Relaxed structures from a DFT study of an O vacancy in a stack of monoclinic HfO2(010) between W(110) electrodes

They can include metastable forms and reference structures, such as a clean host or a free molecule. Learned potentials proposed many of the starting structures, and made any amorphous part.

A periodic cell (Hf56O111W75), relaxed in r2SCAN:
242
Lattice="10.59 0 0 -1.6816 10.0883 0 0.0803 -0.7164 30.0287" pbc="T T T"
W 5.801 4.894 0.009
W 6.17 7.566 0.03
W 5.595 2.255 0.101
W 8.564 5.545 0.133
W 0.814 6.175 0.061
W 3.375 6.88 0.104
W 3.259 4.246 0.171
W 4.16 0.472 2.184
W 6.889 1.15 2.165
W 9.599 1.825 2.164
W 1.713 2.485 2.198
W 7.144 3.845 2.246
W -0.725 4.501 2.213
W 7.408 6.537 2.231
W -0.476 7.207 2.237
W 2.239 7.884 2.248
W 4.948 8.564 2.197
W 7.678 9.222 2.187
W -0.211 9.893 2.181
W 4.424 3.168 2.253
W 1.96 5.174 2.265
W 4.718 5.861 2.283
W 8.133 0.144 4.419
W 0.25 0.82 4.436
W 2.955 1.486 4.449
W 8.388 2.829 4.433
W 6.197 7.549 4.444
W 8.903 8.212 4.445
W 3.729 9.561 4.44
W 5.674 2.153 4.451
W 0.5 3.497 4.47
W 3.21 4.173 4.498
W 5.933 4.851 4.466
W 8.649 5.518 4.469
W 0.761 6.208 4.482
W 3.469 6.874 4.481
W 1.002 8.895 4.456
W 6.903 1.145 6.647
W 4.182 0.488 6.677
W 9.636 1.795 6.658
W 4.447 3.166 6.716
W 7.174 3.835 6.704
W -0.679 4.527 6.712
W 1.976 5.171 6.733
W 4.724 5.87 6.678
W 7.451 6.519 6.688
W -0.472 7.18 6.73
W 2.258 7.876 6.707
W 4.985 8.57 6.66
W 7.673 9.203 6.664
W -0.199 9.887 6.685
W 1.727 2.505 6.756
W 8.44 2.836 8.732
W 3.425 6.889 8.796
W 6.21 7.502 8.815
W 3.779 9.59 8.838
W 0.135 0.763 8.85
W 3.025 1.487 8.949
W 3.282 4.234 8.862
W 5.975 4.851 8.888
W 0.923 8.936 8.879
W 8.133 0.125 8.96
W 5.693 2.079 8.972
W 0.743 6.22 9.008
W 8.909 8.177 8.988
W 0.55 3.507 9.114
W 8.648 5.468 9.111
O 2.329 3.057 10.291
O 0.105 1.911 10.563
O 4.585 4.772 10.603
O 2.704 0.12 10.666
O 5.759 7.318 10.818
O 3.773 8.949 10.804
O 8.11 -0.129 10.93
O 5.895 2.442 11.043
Hf 7.773 3.414 11.38
Hf 7.427 8.309 11.466
Hf 1.958 8.528 11.483
Hf 3.951 2.939 11.588
Hf 6.361 0.481 11.796
Hf 0.982 0.709 11.88
Hf 0.008 5.685 11.87
Hf 5.396 5.899 12.13
O 7.883 1.777 12.638
O 1.588 6.853 12.587
O 2.578 1.807 12.663
O 9.193 4.266 12.794
O 8.524 9.432 12.886
O 6.563 4.341 12.982
O 7.013 6.901 13.05
O 3.931 4.426 13.069
O 1.147 4.47 13.091
O 0.57 9.372 13.075
O 3.135 9.551 13.077
O 5.761 9.39 13.238
O 5.087 1.942 13.264
O 4.224 6.938 13.342
O -1.002 6.805 13.426
O 0.028 1.699 13.462
Hf 8.834 0.687 14.035
Hf 8.056 5.477 13.971
Hf 2.589 5.765 14.036
Hf 3.546 0.738 14.11
Hf -0.692 8.564 14.4
Hf 0.053 3.429 14.498
Hf 5.264 3.517 14.592
Hf 4.424 8.601 14.562
O 8.866 2.421 15.188
O 2.662 7.499 15.219
O 3.593 2.455 15.282
O 6.762 4.871 15.519
O 2.242 -0.142 15.586
O 1.451 4.861 15.603
O 9.385 4.883 15.574
O 8.45 9.519 15.555
O 4.896 -0.131 15.697
O 7.544 -0.075 15.669
O 4.093 4.927 15.671
O 5.51 7.481 15.916
O 0.925 2.413 16.027
O 6.215 2.454 16.026
O -0.001 7.475 15.988
Hf 2.661 3.524 16.734
Hf 7.974 3.478 16.688
Hf 1.798 8.557 16.721
Hf 6.997 8.663 16.843
Hf 0.08 5.755 17.11
Hf 5.393 5.779 17.106
Hf 0.932 0.712 17.16
Hf 6.182 0.749 17.152
O 7.229 6.812 17.647
O 2.629 1.757 17.815
O 7.951 1.778 17.814
O 1.807 6.821 17.793
O 9.254 4.386 18.127
O 3.951 4.403 18.186
O 6.597 4.411 18.206
O 0.447 9.411 18.247
O 3.1 9.434 18.191
O 8.397 9.485 18.172
O 1.308 4.388 18.256
O 5.749 9.427 18.264
O 0.035 1.802 18.633
O 5.301 1.809 18.633
O -0.783 6.805 18.636
O 4.506 6.854 18.584
Hf 3.582 0.754 19.325
Hf 8.885 0.78 19.345
Hf 2.741 5.79 19.302
Hf 8.049 5.767 19.273
Hf 5.318 3.546 19.744
Hf -0.792 8.533 19.747
Hf 0.045 3.536 19.754
Hf 4.476 8.563 19.782
O 8.027 7.518 20.322
O 3.578 2.502 20.379
O 8.883 2.509 20.379
O 2.763 7.515 20.411
O 7.594 -0.132 20.744
O 6.755 4.919 20.718
O 2.317 -0.144 20.756
O 10.252 -0.138 20.84
O 1.468 4.936 20.764
O 4.95 -0.121 20.869
O 4.109 4.921 20.883
O 9.397 4.931 20.851
O 0.952 2.482 21.21
O 6.228 2.469 21.201
O 0.12 7.52 21.237
O 5.422 7.49 21.2
Hf 2.672 3.546 21.926
Hf 7.941 3.548 21.898
Hf 1.856 8.594 21.934
Hf 7.152 8.555 21.876
Hf 0.973 0.721 22.316
Hf 6.218 0.78 22.372
Hf 0.116 5.782 22.361
Hf 5.377 5.798 22.378
O 2.714 1.794 22.937
O 7.987 1.777 22.942
O 7.157 6.837 23.013
O 1.855 6.878 23.062
O 6.57 4.362 23.336
O 5.791 9.367 23.305
O 1.312 4.389 23.431
O 9.249 4.373 23.388
O 3.921 4.45 23.444
O 8.485 9.356 23.355
O 0.514 9.453 23.426
O 3.154 9.463 23.39
O 0.085 1.754 23.77
O -0.719 6.831 23.841
O 4.474 6.864 23.849
O 5.334 1.872 23.865
Hf 8.895 0.642 24.377
Hf 3.574 0.812 24.535
Hf 2.734 5.81 24.547
Hf 8.085 5.758 24.462
Hf 4.552 8.661 24.927
Hf -0.018 3.436 24.959
Hf 5.272 3.595 25.009
Hf -0.664 8.601 25.019
O 7.367 0.144 25.615
O 9.064 2.195 25.622
O 3.475 2.549 25.642
O 6.689 4.993 25.72
O 8.527 7.229 25.831
O 2.378 -0.118 25.923
O 4.939 -0.028 25.937
O 1.322 4.955 25.915
O 3.075 7.413 25.949
O 10.129 -0.369 26.071
O 9.268 4.665 26.145
O 3.962 4.948 26.217
O 5.831 7.614 26.29
O 0.504 7.579 26.43
O 0.851 2.417 26.511
O 6.145 2.674 26.592
Hf 2.454 3.61 27.104
Hf 1.976 8.898 27.175
Hf 6.427 0.756 27.398
Hf 9.94 1.241 27.409
Hf 7.513 4.083 27.368
Hf -0.17 5.946 27.376
Hf 7.5 8.086 27.368
Hf 4.527 6.581 27.506
O 8.254 -0.272 27.907
O 8.217 2.179 27.92
O 4.017 8.737 27.881
O 6.031 5.29 28.249
O 8.538 6.099 28.206
O 0.692 4.326 28.338
O 4.541 0.871 28.429
O 2.387 2.408 28.772
W 8.206 -0.583 29.947
W 3.05 0.712 29.891
W 3.772 8.718 29.896
W 0.362 0.009 29.975
W 8.421 2.216 29.952
W 0.565 2.723 29.957
W 8.999 7.46 29.977
W 1.071 8.159 29.991

A periodic cell (Hf56O111W75, net moment 1 μB), relaxed in r2SCAN:
242
Lattice="10.59 0 0 -1.6816 10.0883 0 0.0803 -0.7164 30.0287" pbc="T T T"
W 5.773 4.895 0.001
W 6.151 7.568 0.024
W 5.57 2.258 0.09
W 8.54 5.543 0.131
W 0.788 6.177 0.052
W 3.347 6.881 0.094
W 3.232 4.249 0.162
W 4.128 0.475 2.171
W 6.861 1.155 2.155
W 9.57 1.827 2.154
W 1.681 2.487 2.19
W 4.391 3.169 2.24
W 7.113 3.849 2.236
W 9.834 4.502 2.208
W 7.376 6.54 2.222
W -0.506 7.209 2.229
W 2.206 7.887 2.236
W 4.917 8.567 2.185
W 7.649 9.224 2.18
W -0.243 9.896 2.171
W 1.929 5.177 2.253
W 4.687 5.865 2.271
W 8.1 0.148 4.403
W 0.214 0.824 4.431
W 2.917 1.492 4.438
W 5.639 2.158 4.433
W 8.353 2.833 4.424
W 5.898 4.856 4.45
W 6.161 7.555 4.432
W 8.867 8.218 4.437
W 0.966 8.901 4.445
W 3.694 9.568 4.423
W 0.463 3.502 4.458
W 3.173 4.177 4.485
W 8.613 5.527 4.461
W 0.722 6.209 4.472
W 3.434 6.879 4.464
W 6.861 1.156 6.627
W 9.597 1.805 6.648
W 4.955 8.576 6.636
W 4.144 0.493 6.658
W 4.403 3.179 6.694
W 7.137 3.85 6.68
W -0.718 4.533 6.705
W 1.931 5.172 6.714
W 4.688 5.876 6.66
W 7.41 6.529 6.685
W -0.514 7.187 6.722
W 2.211 7.885 6.678
W 7.631 9.208 6.661
W -0.241 9.891 6.682
W 1.685 2.507 6.751
W 8.393 2.867 8.719
W 3.387 6.894 8.737
W 6.131 7.526 8.845
W 3.713 9.578 8.797
W 8.077 0.162 8.927
W 0.079 0.764 8.859
W 2.983 1.502 8.923
W 5.672 2.133 8.901
W 3.24 4.24 8.854
W 5.932 4.869 8.879
W 0.889 8.935 8.878
W 0.685 6.23 8.99
W 8.844 8.194 8.981
W 0.507 3.511 9.114
W 8.603 5.483 9.097
O 2.318 3.054 10.296
O 2.644 0.138 10.637
O 0.096 1.894 10.568
O 4.545 4.777 10.582
O 5.608 7.466 10.847
O 3.664 9.41 10.817
O 7.99 0.017 10.904
O 5.891 2.37 11.02
Hf 7.788 3.448 11.444
Hf 7.322 8.457 11.449
Hf 1.963 8.612 11.511
Hf 3.961 2.94 11.578
Hf 0.985 0.729 11.921
Hf 0.074 5.711 11.9
Hf 6.348 0.549 12.062
Hf 5.424 5.912 12.07
O 1.727 6.855 12.535
O 2.633 1.79 12.669
O 7.921 1.845 12.724
O 9.203 4.361 12.799
O 7.078 6.918 12.876
O 8.507 9.479 12.899
O 6.591 4.392 12.993
O 3.975 4.418 13.057
O 1.194 4.492 13.103
O 0.562 9.365 13.078
O 3.154 9.505 13.176
O 5.136 1.929 13.293
O 5.812 9.412 13.281
O -0.881 6.843 13.364
O 4.333 6.916 13.398
O 0.068 1.761 13.466
Hf 8.094 5.647 14.022
Hf 2.656 5.774 14.044
Hf 8.912 0.725 14.105
Hf 3.562 0.733 14.161
Hf 0.088 3.482 14.531
Hf -0.726 8.552 14.47
Hf 5.321 3.549 14.603
Hf 4.474 8.568 14.63
O 8.935 2.444 15.235
O 2.716 7.491 15.243
O 3.64 2.466 15.283
O 6.799 4.894 15.537
O 10.241 -0.332 15.626
O 2.296 -0.14 15.601
O 1.497 4.886 15.609
O 9.434 4.906 15.593
O 4.95 -0.131 15.733
O 7.62 -0.097 15.685
O 4.136 4.927 15.68
O 0.979 2.443 16.03
O 6.271 2.449 16.013
O 0.062 7.496 16.011
O 5.52 7.478 15.984
Hf 2.701 3.53 16.739
Hf 8.006 3.503 16.697
Hf 1.842 8.562 16.741
Hf 7.122 8.62 16.785
Hf 0.113 5.764 17.128
Hf 5.426 5.778 17.147
Hf 0.958 0.723 17.156
Hf 6.25 0.743 17.173
O 7.221 6.813 17.734
O 2.676 1.769 17.817
O 7.986 1.792 17.826
O 1.839 6.828 17.816
O 9.286 4.392 18.143
O 3.983 4.404 18.2
O 6.629 4.393 18.224
O 3.145 9.43 18.215
O 8.444 9.457 18.187
O 1.337 4.391 18.263
O 0.487 9.423 18.252
O 5.809 9.409 18.257
O 0.059 1.796 18.632
O 5.339 1.805 18.638
O -0.759 6.812 18.642
O 4.521 6.846 18.612
Hf 3.614 0.754 19.322
Hf 8.912 0.76 19.332
Hf 2.769 5.792 19.317
Hf 8.077 5.766 19.292
Hf -0.762 8.54 19.75
Hf 0.067 3.528 19.755
Hf 5.346 3.541 19.75
Hf 4.517 8.568 19.774
O 3.607 2.498 20.388
O 8.908 2.495 20.384
O 2.798 7.513 20.43
O 8.079 7.505 20.362
O 7.622 -0.133 20.749
O 6.779 4.916 20.733
O 2.345 -0.144 20.761
O 10.278 -0.14 20.846
O 1.491 4.933 20.775
O 4.98 -0.122 20.875
O 4.134 4.916 20.894
O 9.427 4.919 20.865
O 0.978 2.477 21.211
O 6.253 2.466 21.21
O 0.155 7.517 21.238
O 5.457 7.486 21.201
Hf 2.694 3.544 21.923
Hf 7.967 3.538 21.895
Hf 1.882 8.593 21.93
Hf 7.176 8.55 21.877
Hf 0.994 0.719 22.315
Hf 6.235 0.777 22.372
Hf 0.136 5.784 22.363
Hf 5.4 5.798 22.381
O 2.729 1.795 22.942
O 8.004 1.773 22.949
O 7.168 6.841 23.034
O 1.866 6.881 23.074
O 6.589 4.36 23.344
O 5.806 9.363 23.308
O 1.328 4.387 23.436
O 3.936 4.449 23.45
O 9.264 4.369 23.396
O 8.502 9.35 23.366
O 0.53 9.452 23.43
O 3.169 9.463 23.396
O 0.096 1.749 23.769
O -0.713 6.83 23.844
O 4.483 6.863 23.849
O 5.344 1.871 23.867
Hf 8.905 0.634 24.372
Hf 3.582 0.813 24.532
Hf 2.744 5.809 24.545
Hf 8.096 5.751 24.464
Hf -0.011 3.433 24.949
Hf 4.559 8.662 24.918
Hf 5.278 3.597 25.002
Hf -0.654 8.601 25.015
O 7.372 0.145 25.614
O 9.074 2.184 25.621
O 3.477 2.552 25.643
O 6.688 5 25.724
O 2.381 -0.112 25.923
O 4.945 -0.026 25.936
O 1.32 4.957 25.916
O 8.562 7.209 25.861
O 3.085 7.415 25.949
O 10.132 -0.379 26.079
O 9.266 4.65 26.14
O 3.963 4.95 26.22
O 5.838 7.612 26.291
O 0.521 7.582 26.424
O 0.853 2.415 26.509
O 6.142 2.677 26.594
Hf 2.451 3.612 27.096
Hf 1.979 8.904 27.168
Hf 6.424 0.759 27.388
Hf 9.938 1.247 27.395
Hf 7.507 4.09 27.367
Hf -0.186 5.952 27.35
Hf 7.503 8.091 27.364
Hf 4.522 6.587 27.497
O 8.248 -0.268 27.904
O 8.214 2.184 27.914
O 4.016 8.742 27.88
O 8.528 6.059 28.214
O 0.659 4.332 28.334
O 6.019 5.296 28.251
O 4.524 0.868 28.422
O 2.36 2.411 28.766
W 8.185 -0.583 29.939
W 3.025 0.714 29.879
W 8.396 2.215 29.944
W 3.75 8.718 29.889
W 0.34 0.008 29.972
W 0.543 2.723 29.951
W 8.974 7.458 29.968
W 1.045 8.16 29.98

A periodic cell (Hf56O111W75), relaxed in r2SCAN:
242
Lattice="10.59 0 0 -1.6816 10.0883 0 0.0803 -0.7164 30.0287" pbc="T T T"
W 5.762 4.889 0.004
W 0.779 6.173 0.05
W 6.144 7.563 0.025
W 5.56 2.253 0.091
W 8.529 5.534 0.138
W 3.336 6.875 0.096
W 3.221 4.244 0.162
W 4.115 0.47 2.171
W 6.849 1.149 2.156
W 9.558 1.821 2.156
W 1.669 2.482 2.191
W 4.378 3.163 2.241
W 7.1 3.843 2.239
W 9.822 4.495 2.21
W 7.363 6.534 2.223
W -0.519 7.201 2.229
W 2.193 7.882 2.236
W 4.904 8.561 2.185
W 7.637 9.218 2.181
W -0.256 9.891 2.171
W 1.917 5.172 2.253
W 4.674 5.859 2.271
W 8.085 0.143 4.403
W 0.2 0.819 4.432
W 2.902 1.487 4.438
W 5.624 2.153 4.433
W 8.339 2.828 4.426
W 6.146 7.55 4.434
W 8.852 8.213 4.437
W 0.95 8.896 4.444
W 3.679 9.563 4.423
W 0.45 3.496 4.459
W 3.158 4.173 4.486
W 5.884 4.851 4.45
W 8.598 5.521 4.462
W 0.707 6.203 4.472
W 3.418 6.874 4.464
W 6.844 1.151 6.627
W 4.94 8.57 6.636
W 4.128 0.488 6.657
W 9.58 1.801 6.65
W 4.387 3.176 6.694
W 7.122 3.843 6.68
W -0.736 4.527 6.709
W 1.914 5.167 6.713
W 4.673 5.873 6.662
W 7.395 6.523 6.686
W -0.529 7.181 6.72
W 2.193 7.881 6.675
W 7.615 9.203 6.66
W -0.257 9.886 6.683
W 1.669 2.501 6.755
W 8.369 2.866 8.724
W 3.363 6.895 8.729
W 3.685 9.576 8.797
W 8.058 0.163 8.917
W 0.059 0.753 8.863
W 2.97 1.504 8.925
W 5.65 2.133 8.896
W 3.218 4.237 8.855
W 5.916 4.872 8.881
W 6.116 7.525 8.859
W 0.871 8.926 8.881
W 0.658 6.23 8.986
W 8.822 8.185 8.976
W 0.494 3.502 9.114
W 8.581 5.47 9.083
O 2.31 3.05 10.302
O 2.611 0.143 10.615
O 0.079 1.883 10.559
O 4.531 4.784 10.572
O 5.575 7.502 10.845
O 3.621 9.476 10.818
O 7.958 0.052 10.887
O 5.886 2.375 11.012
Hf 7.806 3.483 11.535
Hf 7.301 8.496 11.453
Hf 3.965 2.949 11.594
Hf 1.944 8.649 11.564
Hf 0.986 0.748 11.948
Hf 0.085 5.722 11.93
Hf 6.339 0.567 12.082
Hf 5.424 5.924 12.059
O 1.777 6.855 12.511
O 2.646 1.794 12.675
O 7.927 1.857 12.729
O 9.2 4.418 12.815
O 7.108 6.906 12.788
O 8.499 9.514 12.879
O 6.578 4.41 12.994
O 3.977 4.427 13.054
O 1.203 4.509 13.117
O 0.554 9.382 13.076
O 3.158 9.505 13.189
O 5.142 1.938 13.296
O 5.821 9.422 13.268
O -0.83 6.875 13.351
O 4.373 6.914 13.42
O 0.071 1.798 13.457
Hf 8.933 0.725 14.124
Hf 2.677 5.783 14.06
Hf 8.105 5.788 14.108
Hf 3.565 0.736 14.185
Hf 0.089 3.503 14.548
Hf -0.76 8.535 14.533
Hf 5.338 3.562 14.613
Hf 4.502 8.572 14.645
O 8.942 2.458 15.229
O 2.737 7.501 15.241
O 3.651 2.477 15.285
O 10.284 -0.219 15.634
O 2.322 -0.13 15.622
O 1.51 4.904 15.616
O 6.802 4.912 15.553
O 9.45 4.914 15.61
O 4.978 -0.124 15.736
O 7.659 -0.119 15.68
O 4.144 4.933 15.683
O 6.29 2.448 16.005
O 0.989 2.463 16.037
O 0.108 7.508 16.03
O 5.503 7.483 16.018
Hf 2.709 3.538 16.744
Hf 8.012 3.511 16.694
Hf 7.213 8.549 16.687
Hf 1.864 8.566 16.746
Hf 0.123 5.771 17.14
Hf 0.97 0.731 17.158
Hf 6.285 0.731 17.183
Hf 5.43 5.783 17.166
O 2.69 1.783 17.825
O 8.002 1.802 17.82
O 1.855 6.83 17.826
O 7.213 6.81 17.766
O 3.989 4.405 18.209
O 6.635 4.385 18.233
O 9.292 4.393 18.152
O 3.158 9.428 18.221
O 8.458 9.435 18.167
O 1.341 4.394 18.271
O 0.505 9.43 18.261
O 5.813 9.425 18.275
O 0.061 1.788 18.635
O 5.352 1.802 18.637
O -0.753 6.812 18.649
O 4.525 6.841 18.633
Hf 8.913 0.732 19.307
Hf 3.624 0.753 19.317
Hf 2.774 5.795 19.326
Hf 8.081 5.763 19.296
Hf 5.353 3.535 19.749
Hf -0.755 8.543 19.744
Hf 0.064 3.517 19.752
Hf 4.537 8.576 19.766
O 3.615 2.494 20.394
O 8.908 2.48 20.382
O 2.805 7.513 20.439
O 8.095 7.496 20.378
O 6.784 4.912 20.741
O 2.354 -0.143 20.767
O 7.635 -0.134 20.766
O 10.286 -0.145 20.843
O 1.495 4.93 20.784
O 4.989 -0.122 20.878
O 4.14 4.911 20.902
O 9.433 4.908 20.873
O 0.984 2.473 21.213
O 6.257 2.462 21.216
O 0.162 7.516 21.24
O 5.468 7.483 21.206
Hf 2.698 3.54 21.919
Hf 7.975 3.526 21.886
Hf 7.183 8.545 21.873
Hf 1.889 8.589 21.923
Hf 0.999 0.714 22.308
Hf 6.241 0.771 22.367
Hf 0.14 5.783 22.359
Hf 5.406 5.795 22.379
O 2.729 1.794 22.947
O 8.006 1.77 22.956
O 7.168 6.842 23.048
O 1.865 6.882 23.082
O 5.809 9.358 23.315
O 1.33 4.385 23.441
O 6.595 4.357 23.351
O 9.266 4.361 23.4
O 8.506 9.345 23.371
O 0.533 9.451 23.435
O 3.172 9.461 23.4
O 3.938 4.445 23.455
O 0.097 1.743 23.769
O -0.717 6.824 23.846
O 5.346 1.867 23.872
O 4.483 6.858 23.853
Hf 8.904 0.627 24.365
Hf 3.583 0.81 24.527
Hf 8.095 5.741 24.461
Hf 2.743 5.805 24.541
Hf -0.01 3.428 24.938
Hf 4.559 8.66 24.911
Hf 5.279 3.593 24.997
Hf -0.651 8.597 25.01
O 7.374 0.139 25.619
O 9.078 2.172 25.624
O 3.476 2.55 25.646
O 6.684 4.999 25.729
O 2.382 -0.114 25.925
O 4.947 -0.03 25.939
O 1.315 4.954 25.92
O 8.586 7.188 25.889
O 3.088 7.412 25.953
O 10.132 -0.392 26.088
O 9.262 4.634 26.137
O 3.959 4.947 26.226
O 5.841 7.607 26.296
O 0.532 7.579 26.416
O 0.852 2.411 26.51
O 6.139 2.675 26.598
Hf 2.447 3.608 27.091
Hf 1.979 8.899 27.161
Hf -0.199 5.952 27.326
Hf 6.421 0.756 27.381
Hf 9.936 1.248 27.383
Hf 7.503 4.089 27.366
Hf 7.503 8.091 27.362
Hf 4.519 6.584 27.491
O 8.247 -0.269 27.909
O 8.215 2.185 27.916
O 4.013 8.737 27.885
O 8.527 6.016 28.23
O 0.636 4.337 28.338
O 6.013 5.294 28.259
O 4.519 0.863 28.425
O 2.349 2.409 28.765
W 8.175 -0.59 29.94
W 3.015 0.709 29.877
W 8.386 2.208 29.944
W 3.74 8.713 29.889
W 0.332 0.001 29.976
W 0.534 2.715 29.953
W 8.963 7.449 29.966
W 1.033 8.154 29.978

A periodic cell (Hf56O111W75, net moment 1 μB), relaxed in HSE06:
242
Lattice="10.59 0 0 -1.6816 10.0883 0 0.0803 -0.7164 30.0287" pbc="T T T"
W 5.812 4.919 0.025
W 5.61 2.277 0.118
W 8.571 5.567 0.14
W 0.829 6.188 0.08
W 3.387 6.898 0.129
W 6.179 7.576 0.056
W 3.266 4.258 0.191
W 4.17 0.49 2.2
W 6.896 1.166 2.168
W 9.608 1.844 2.171
W 1.719 2.501 2.212
W -0.722 4.52 2.216
W 7.417 6.556 2.236
W -0.468 7.222 2.249
W 4.957 8.58 2.208
W 7.688 9.242 2.201
W -0.201 9.912 2.196
W 4.433 3.185 2.257
W 7.156 3.863 2.257
W 1.969 5.188 2.273
W 4.728 5.875 2.297
W 2.25 7.901 2.261
W 8.141 0.163 4.425
W 0.254 0.841 4.442
W 8.393 2.847 4.432
W 6.204 7.567 4.447
W 8.908 8.232 4.449
W 3.735 9.581 4.446
W 2.963 1.503 4.45
W 5.685 2.172 4.46
W 0.507 3.513 4.472
W 3.218 4.19 4.505
W 5.939 4.869 4.464
W 8.657 5.535 4.476
W 0.768 6.226 4.483
W 3.476 6.892 4.485
W 1.007 8.912 4.463
W 6.906 1.165 6.645
W 4.19 0.504 6.677
W 9.64 1.814 6.664
W 4.451 3.183 6.713
W 7.186 3.852 6.713
W -0.677 4.545 6.701
W 1.981 5.184 6.727
W 4.731 5.887 6.677
W 7.453 6.543 6.685
W -0.467 7.194 6.727
W 2.269 7.892 6.702
W 4.991 8.592 6.661
W 7.674 9.224 6.66
W -0.193 9.903 6.682
W 1.732 2.517 6.755
W 8.438 2.862 8.731
W 3.434 6.905 8.774
W 6.208 7.529 8.808
W 3.776 9.615 8.835
W 0.135 0.776 8.852
W 3.029 1.507 8.947
W 3.28 4.246 8.853
W 5.965 4.88 8.88
W 0.928 8.952 8.87
W 8.127 0.146 8.959
W 5.69 2.101 8.969
W 0.742 6.241 8.963
W 8.909 8.195 8.971
W 0.561 3.52 9.096
W 8.635 5.469 9.104
O 2.326 3.067 10.268
O 0.122 1.905 10.53
O 2.674 0.136 10.638
O 4.568 4.801 10.577
O 5.738 7.378 10.796
O 3.742 9.013 10.806
O 8.094 -0.078 10.913
O 5.897 2.503 11.039
Hf 7.416 8.358 11.446
Hf 7.767 3.48 11.458
Hf 1.942 8.581 11.525
Hf 3.948 2.963 11.589
Hf 6.345 0.529 11.797
Hf 0.975 0.728 11.912
Hf -0.001 5.705 11.889
Hf 5.4 5.932 12.096
O 1.646 6.846 12.521
O 7.881 1.825 12.629
O 2.584 1.813 12.656
O 9.168 4.363 12.833
O 8.489 9.474 12.902
O 6.567 4.42 13.008
O 7.018 6.94 12.95
O 3.941 4.444 13.054
O 1.138 4.506 13.101
O 0.529 9.385 13.079
O 3.116 9.57 13.078
O 5.083 1.962 13.242
O 5.732 9.459 13.229
O 4.251 6.947 13.347
O 0.011 1.76 13.428
O -0.94 6.856 13.352
Hf 8.84 0.725 14.044
Hf 2.605 5.782 14.035
Hf 3.541 0.749 14.124
Hf 8.061 5.653 14.051
Hf 0.043 3.467 14.512
Hf -0.758 8.566 14.47
Hf 5.282 3.537 14.592
Hf 4.441 8.606 14.566
O 8.875 2.447 15.191
O 2.671 7.512 15.202
O 3.614 2.467 15.275
O 6.764 4.887 15.546
O 10.203 -0.335 15.614
O 2.268 -0.141 15.59
O 1.463 4.88 15.603
O 9.402 4.893 15.6
O 4.92 -0.129 15.693
O 7.586 -0.099 15.657
O 4.101 4.926 15.666
O 5.477 7.492 15.947
O 0.944 2.438 16.016
O 6.241 2.447 16.003
O 0.036 7.495 16.001
Hf 2.665 3.527 16.729
Hf 7.972 3.492 16.69
Hf 1.811 8.559 16.717
Hf 7.08 8.621 16.762
Hf 0.928 0.719 17.14
Hf 0.086 5.764 17.12
Hf 5.393 5.79 17.122
Hf 6.218 0.739 17.15
O 7.173 6.821 17.728
O 2.637 1.771 17.814
O 7.951 1.785 17.815
O 1.808 6.827 17.803
O 9.254 4.393 18.142
O 3.952 4.407 18.19
O 6.596 4.401 18.213
O 0.457 9.426 18.243
O 3.115 9.437 18.191
O 5.776 9.414 18.241
O 8.411 9.459 18.174
O 1.306 4.396 18.258
O 0.022 1.793 18.62
O 5.305 1.8 18.623
O -0.796 6.809 18.631
O 4.483 6.846 18.598
Hf 3.586 0.752 19.309
Hf 8.888 0.755 19.32
Hf 2.742 5.79 19.305
Hf 8.045 5.768 19.279
Hf 0.039 3.519 19.747
Hf 5.321 3.533 19.738
Hf -0.788 8.534 19.741
Hf 4.489 8.561 19.759
O 3.593 2.489 20.388
O 8.893 2.484 20.384
O 2.778 7.508 20.422
O 8.06 7.501 20.359
O 7.601 -0.147 20.741
O 6.758 4.902 20.725
O 2.323 -0.155 20.756
O 10.256 -0.151 20.842
O 1.472 4.918 20.772
O 4.957 -0.136 20.868
O 4.112 4.904 20.889
O 9.404 4.906 20.865
O 0.966 2.47 21.204
O 6.241 2.457 21.199
O 0.14 7.507 21.23
O 5.435 7.483 21.195
Hf 2.673 3.532 21.919
Hf 7.945 3.529 21.89
Hf 7.152 8.543 21.872
Hf 1.858 8.582 21.924
Hf 0.975 0.717 22.311
Hf 6.22 0.768 22.359
Hf 0.122 5.775 22.355
Hf 5.379 5.793 22.371
O 2.703 1.787 22.951
O 7.978 1.767 22.953
O 7.144 6.829 23.017
O 1.849 6.872 23.074
O 6.569 4.359 23.338
O 5.787 9.364 23.31
O 1.313 4.387 23.439
O 9.247 4.359 23.403
O 0.508 9.447 23.422
O 8.479 9.356 23.366
O 3.151 9.458 23.396
O 3.921 4.442 23.452
O 0.072 1.75 23.769
O -0.726 6.811 23.842
O 5.327 1.856 23.864
O 4.466 6.851 23.857
Hf 8.889 0.637 24.375
Hf 3.575 0.795 24.529
Hf 8.069 5.745 24.455
Hf 2.731 5.796 24.545
Hf 4.547 8.651 24.923
Hf -0.026 3.428 24.958
Hf 5.269 3.577 25.001
Hf -0.677 8.577 25.003
O 7.368 0.123 25.624
O 9.075 2.176 25.64
O 3.484 2.531 25.65
O 6.685 4.966 25.725
O 8.469 7.247 25.781
O 2.386 -0.161 25.913
O 1.323 4.928 25.927
O 4.935 -0.051 25.952
O 3.067 7.397 25.962
O 10.136 -0.379 26.096
O 9.259 4.66 26.18
O 3.956 4.934 26.231
O 5.811 7.61 26.321
O 0.854 2.408 26.517
O 0.469 7.551 26.454
O 6.15 2.658 26.596
Hf 2.459 3.586 27.104
Hf 1.963 8.863 27.164
Hf 6.43 0.738 27.404
Hf 9.94 1.237 27.412
Hf 7.489 4.06 27.375
Hf -0.156 5.906 27.406
Hf 7.505 8.09 27.354
Hf 4.518 6.568 27.516
O 8.257 -0.272 27.922
O 8.219 2.171 27.934
O 4.001 8.729 27.896
O 8.57 6.22 28.21
O 6.062 5.338 28.27
O 0.725 4.302 28.367
O 4.571 0.879 28.477
O 2.401 2.409 28.798
W 3.068 0.738 29.913
W 3.77 8.726 29.893
W 8.215 -0.581 29.952
W 0.374 0.024 30.001
W 8.429 2.233 29.96
W 0.585 2.757 29.964
W 9.008 7.477 30.001
W 1.08 8.181 30.022
